Relaxed structures: R-3m Cs2O(10-14) on P31c Ge3N4(10-10)

3 cells of Cs2O(10-14) on 2 of Ge3N4(10-10), with [20-2-1] along [1-210]; the film is strained by +2.4% and −4.8% in the plane and +1.4% along its normal. The learned potential PET-MAD placed the film on the substrate, for up to three pairs of terminations. DFT then relaxed up to 6 Å on each side of the interface, with the rest of the substrate held and the rest of the film rigid, and the same atoms of each slab alone.

The interface (42 Cs, 72 Ge, 96 N and 21 O atoms), relaxed in r2SCAN+rVV10:
231
Lattice="0 8.2073 0 -11.8711 0 0 0 0 53.76" pbc="T T F"
Ge -6.013 0.799 6.58
Ge -0.078 0.799 6.58
N -10.157 1.063 6.726
N -4.222 1.063 6.726
N -9.619 4.078 6.935
N -3.684 4.078 6.935
N -7.36 1.734 7.21
N -1.425 1.734 7.21
N -11.764 7.285 7.162
N -5.828 7.285 7.162
Ge -9.124 2.467 7.274
Ge -3.189 2.467 7.274
N -8.726 6.63 7.552
N -2.79 6.63 7.552
Ge -10.057 7.738 7.821
Ge -4.122 7.738 7.821
Ge -9.059 4.948 8.398
Ge -3.124 4.948 8.398
Ge -7.123 6.827 8.384
Ge -1.187 6.827 8.384
Ge -7.186 1.698 9.123
Ge -1.251 1.698 9.123
N -7.273 5.161 9.11
N -1.338 5.161 9.11
N -8.803 2.528 9.224
N -2.868 2.528 9.224
N -10.173 0.004 9.596
N -4.238 0.004 9.596
N -11.663 2.604 9.631
N -5.728 2.604 9.631
N -7.145 8.18 9.631
N -1.21 8.18 9.631
N -10.307 5.278 9.774
N -4.372 5.278 9.774
Ge -5.962 4.372 10.11
Ge -0.026 4.372 10.11
Ge -10.144 1.727 10.177
Ge -4.208 1.727 10.177
Ge -10.12 6.816 10.759
Ge -4.184 6.816 10.759
Ge -7.14 7.851 11.403
Ge -1.205 7.851 11.403
N -11.611 6.886 11.82
N -8.644 6.915 11.837
N -5.676 6.886 11.82
N -2.708 6.915 11.837
N -6.308 4.104 11.934
N -0.373 4.104 11.934
N -10.255 1.777 12.006
N -4.32 1.777 12.006
N -7.288 1.226 12.324
N -1.352 1.226 12.324
Ge -5.936 2.436 12.614
Ge -0.001 2.436 12.614
Ge -5.936 5.526 13.039
Ge -0.001 5.526 13.039
Ge -8.904 1.423 13.199
Ge -2.968 1.423 13.199
Ge -8.904 6.54 13.624
Ge -2.968 6.54 13.624
N -10.255 5.329 13.914
N -4.32 5.329 13.914
N -7.288 5.88 14.232
N -1.352 5.88 14.232
N -9.276 0 14.304
N -3.34 0 14.304
N -11.611 2.811 14.401
N -8.644 2.782 14.418
N -5.676 2.811 14.401
N -2.708 2.782 14.418
Ge -10.109 3.767 14.872
Ge -4.173 3.767 14.872
Ge -7.141 2.712 15.481
Ge -1.206 2.712 15.481
Ge -8.904 0.245 16.088
Ge -2.968 0.245 16.088
Ge -7.141 5.831 16.064
Ge -1.206 5.831 16.064
N -7.288 1.101 16.355
N -1.352 1.101 16.355
N -10.104 4.104 16.673
N -7.136 4.104 16.673
N -4.168 4.104 16.673
N -1.201 4.104 16.673
N -11.611 6.717 16.69
N -8.644 6.717 16.656
N -5.676 6.717 16.69
N -2.708 6.717 16.656
N -10.255 1.101 16.991
N -4.32 1.101 16.991
Ge -5.936 0.245 17.258
Ge -0.001 0.245 17.258
Ge -10.109 5.831 17.282
Ge -4.173 5.831 17.282
Ge -10.109 2.712 17.865
Ge -4.173 2.712 17.865
Ge -7.141 3.767 18.474
Ge -1.206 3.767 18.474
N -11.611 2.782 18.928
N -8.644 2.811 18.945
N -5.676 2.782 18.928
N -2.708 2.811 18.945
N -6.308 0 19.042
N -0.373 0 19.042
N -10.255 5.88 19.114
N -4.32 5.88 19.114
N -7.288 5.329 19.432
N -1.352 5.329 19.432
Ge -5.936 6.54 19.722
Ge -0.001 6.54 19.722
Ge -5.936 1.423 20.146
Ge -0.001 1.423 20.146
Ge -8.904 5.526 20.307
Ge -2.968 5.526 20.307
Ge -8.904 2.436 20.732
Ge -2.968 2.436 20.732
N -10.255 1.226 21.021
N -4.32 1.226 21.021
N -7.288 1.777 21.34
N -1.352 1.777 21.34
N -9.276 4.104 21.412
N -3.34 4.104 21.412
N -11.611 6.915 21.509
N -8.644 6.886 21.526
N -5.676 6.915 21.509
N -2.708 6.886 21.526
Ge -4.173 7.859 21.943
Ge -10.108 7.861 21.96
Ge -7.153 6.802 22.578
Ge -1.215 6.801 22.595
Ge -7.17 1.742 23.169
Ge -1.22 1.728 23.175
Ge -8.955 4.359 23.236
Ge -2.996 4.353 23.225
N -7.368 5.268 23.589
N -1.414 5.262 23.609
N -7.207 0.006 23.709
N -8.695 2.606 23.743
N -2.739 2.604 23.716
N -10.117 8.183 23.738
N -4.176 8.192 23.709
N -1.261 8.204 23.75
N -5.818 2.547 24.121
N -11.772 2.511 24.19
N -4.317 5.148 24.203
Ge -4.169 1.694 24.3
N -10.23 5.138 24.31
Ge -10.116 1.681 24.359
Ge -6.074 4.863 24.891
Ge -4.18 6.822 24.916
Ge -0.153 4.857 24.958
Ge -10.129 6.85 24.991
Ge -7.18 7.732 25.464
Ge -1.249 7.721 25.519
N -5.817 6.601 25.722
N -11.755 6.589 25.813
Ge -6.111 2.353 26.036
N -4.341 1.691 26.142
Ge -0.233 2.303 26.116
N -10.292 1.65 26.213
N -8.813 7.208 26.227
N -2.909 7.159 26.18
N -7.219 1.021 26.53
N -6.479 4.027 26.479
N -0.517 3.994 26.537
N -1.351 0.971 26.686
Ge -3.21 0.601 27.058
Ge -8.987 0.699 27.104
Cs -9.417 4.513 27.665
Cs -5.428 6.106 28.464
O -3.647 0.396 28.712
Cs -1.052 6.172 28.679
O -8.956 0.798 28.809
Cs -2.673 2.965 29.414
Cs -6.391 1.929 29.494
Cs -11.492 1.098 29.817
O -11.302 6.492 30.804
Cs -8.775 7.545 31.478
Cs -4.135 8.151 31.782
O -2.432 1.972 31.893
O -6.144 1.684 32.233
Cs -8.452 3.368 32.335
Cs -0.299 3.818 32.39
O -10.346 1.409 32.459
Cs -4.487 3.829 32.514
Cs -0.521 7.855 32.791
Cs -10.395 1.854 35.193
Cs -6.438 1.854 35.193
Cs -2.481 1.854 35.193
O -8.416 3.83 35.251
O -4.459 3.83 35.251
O -0.502 3.83 35.251
Cs -10.395 5.806 35.309
Cs -6.438 5.806 35.309
Cs -2.481 5.806 35.309
Cs -8.417 4.058 38.116
Cs -4.46 4.058 38.116
Cs -0.503 4.058 38.116
O -10.395 6.034 38.174
O -6.438 6.034 38.174
O -2.481 6.034 38.174
Cs -8.416 8.01 38.232
Cs -4.46 8.01 38.232
Cs -0.502 8.01 38.232
Cs -10.395 6.262 41.039
Cs -6.438 6.262 41.039
Cs -2.481 6.262 41.039
O -8.416 0.03 41.097
O -4.459 0.03 41.097
O -0.502 0.03 41.097
Cs -10.395 2.006 41.155
Cs -6.438 2.006 41.155
Cs -2.481 2.006 41.155
Cs -8.416 4.254 43.874
Cs -4.459 4.254 43.874
Cs -0.502 4.254 43.874
Cs -8.421 0.286 43.988
Cs -4.464 0.286 43.988
Cs -0.507 0.286 43.988
O -10.4 2.246 44.055
O -6.443 2.246 44.055
O -2.486 2.246 44.055
O -8.428 5.013 46.511
O -4.471 5.013 46.511
O -0.514 5.013 46.511
Cs -10.403 2.955 46.839
Cs -6.446 2.955 46.839
Cs -2.489 2.955 46.839
Cs -10.403 6.68 47.198
Cs -6.446 6.68 47.198
Cs -2.489 6.68 47.198

The strained slab of R-3m Cs2O(10-14) alone (42 Cs and 21 O atoms), relaxed in r2SCAN+rVV10:
63
Lattice="0 8.2073 0 -11.8711 0 0 0 0 32" pbc="T T F"
Cs -10.373 5.369 7.024
Cs -6.418 5.374 7.019
Cs -2.461 5.361 7.039
Cs -10.366 0.886 7.324
Cs -6.405 0.892 7.334
Cs -2.449 0.883 7.323
O -4.437 7.049 7.61
O -0.48 7.045 7.609
O -8.395 7.053 7.606
O -10.357 1.57 10.087
O -6.401 1.571 10.095
O -2.443 1.57 10.086
Cs -8.38 3.543 10.18
Cs -4.424 3.542 10.18
Cs -0.465 3.538 10.174
Cs -8.379 7.792 10.304
Cs -4.418 7.791 10.306
Cs -0.463 7.789 10.304
Cs -10.349 1.802 13.009
Cs -6.392 1.802 13.009
Cs -2.435 1.802 13.009
O -8.37 3.778 13.068
O -4.413 3.778 13.068
O -0.456 3.778 13.068
Cs -10.349 5.753 13.125
Cs -6.392 5.753 13.125
Cs -2.435 5.753 13.125
Cs -8.371 4.005 15.932
Cs -4.414 4.005 15.932
Cs -0.457 4.005 15.932
O -10.348 5.981 15.99
O -6.391 5.981 15.99
O -2.434 5.981 15.99
Cs -8.37 7.957 16.048
Cs -4.413 7.957 16.048
Cs -0.456 7.957 16.048
Cs -10.349 6.209 18.855
Cs -6.392 6.209 18.855
Cs -2.435 6.209 18.855
O -8.37 8.185 18.913
O -4.413 8.185 18.913
O -0.456 8.185 18.913
Cs -10.349 1.954 18.971
Cs -6.392 1.954 18.971
Cs -2.435 1.954 18.971
Cs -8.37 4.202 21.69
Cs -4.413 4.202 21.69
Cs -0.456 4.202 21.69
Cs -8.375 0.234 21.804
Cs -4.418 0.234 21.804
Cs -0.461 0.234 21.804
O -10.354 2.193 21.871
O -6.397 2.193 21.871
O -2.44 2.193 21.871
O -8.382 4.96 24.326
O -4.425 4.96 24.326
O -0.468 4.96 24.326
Cs -10.356 2.903 24.655
Cs -6.399 2.903 24.655
Cs -2.442 2.903 24.655
Cs -10.357 6.628 25.014
Cs -6.4 6.628 25.014
Cs -2.443 6.628 25.014
